Relaxed point defects in Be2GaLiSe4 (I-4)

Each is one defect in a periodic cell, named by the atoms that it adds and removes. Nearby atoms may have rearranged, and its site needn't be the most stable one. Unless it was free, the lattice is the bulk crystal's, which may come from another functional.

One Ga vacancy (Be16Ga7Li8Se32, net moment 1 μB), relaxed in r2SCAN:
63
Lattice="-10.856 0 0 0 -10.856 0 16.284 16.284 10.7148" pbc="T T T"
Ga -8.172 -2.715 0.005
Ga -2.726 -2.699 0.053
Se -1.272 -6.793 1.295
Se -4.264 -4.062 1.347
Se 1.184 -4.079 1.341
Se -6.662 -1.342 1.302
Se 1.229 1.351 1.295
Se -6.622 -6.816 1.368
Se -1.197 -1.352 1.386
Se -4.184 1.328 1.361
Be 0.263 2.969 2.301
Be -5.494 -2.712 2.64
Li -2.767 -5.454 2.722
Li 2.647 -5.498 2.732
Be 0.067 -2.692 2.747
Li 2.642 -0.072 2.747
Be -5.399 2.675 2.689
Li -2.578 0.085 2.879
Se 4.105 -3.982 3.988
Se -1.399 -3.888 4.002
Se -4.177 -1.472 3.955
Se 4.062 1.494 3.977
Se 1.357 -1.573 4.066
Se -4.004 3.767 4.068
Se 1.172 3.79 4.057
Se -1.283 0.871 4.987
Be 2.662 -2.772 5.275
Be -2.82 -2.651 5.27
Ga 5.494 5.393 5.309
Ga 5.322 -0.031 5.379
Be 2.751 2.664 5.356
Ga -0.129 5.427 5.361
Be 8.056 2.476 5.596
Se 9.14 -1.01 6.449
Se 3.9 4.12 6.639
Se 9.282 4.061 6.745
Se 1.454 6.72 6.662
Se 6.949 6.801 6.674
Se 3.863 9.447 6.7
Se 1.634 1.423 6.77
Se 6.655 1.359 6.875
Li 10.834 8.36 7.746
Li 10.819 2.661 8.011
Be 2.664 5.406 7.997
Be 8.143 5.467 8.034
Li 5.404 8.119 8.015
Be 2.723 10.849 8.019
Be 7.979 10.904 8.067
Li 5.271 2.838 8.152
Se 4.02 6.606 9.335
Se 9.551 6.707 9.278
Se 12.184 9.664 9.344
Se 12.219 4.191 9.358
Se 6.797 4.272 9.382
Se 6.77 9.607 9.389
Se 9.421 12.04 9.365
Se 4.025 12.059 9.418
Ga 13.507 8.104 10.646
Be 10.87 5.428 10.681
Be 16.235 5.417 10.699
Ga 8.207 8.135 10.677
Be 5.422 10.877 10.704
Be 10.82 10.858 10.709
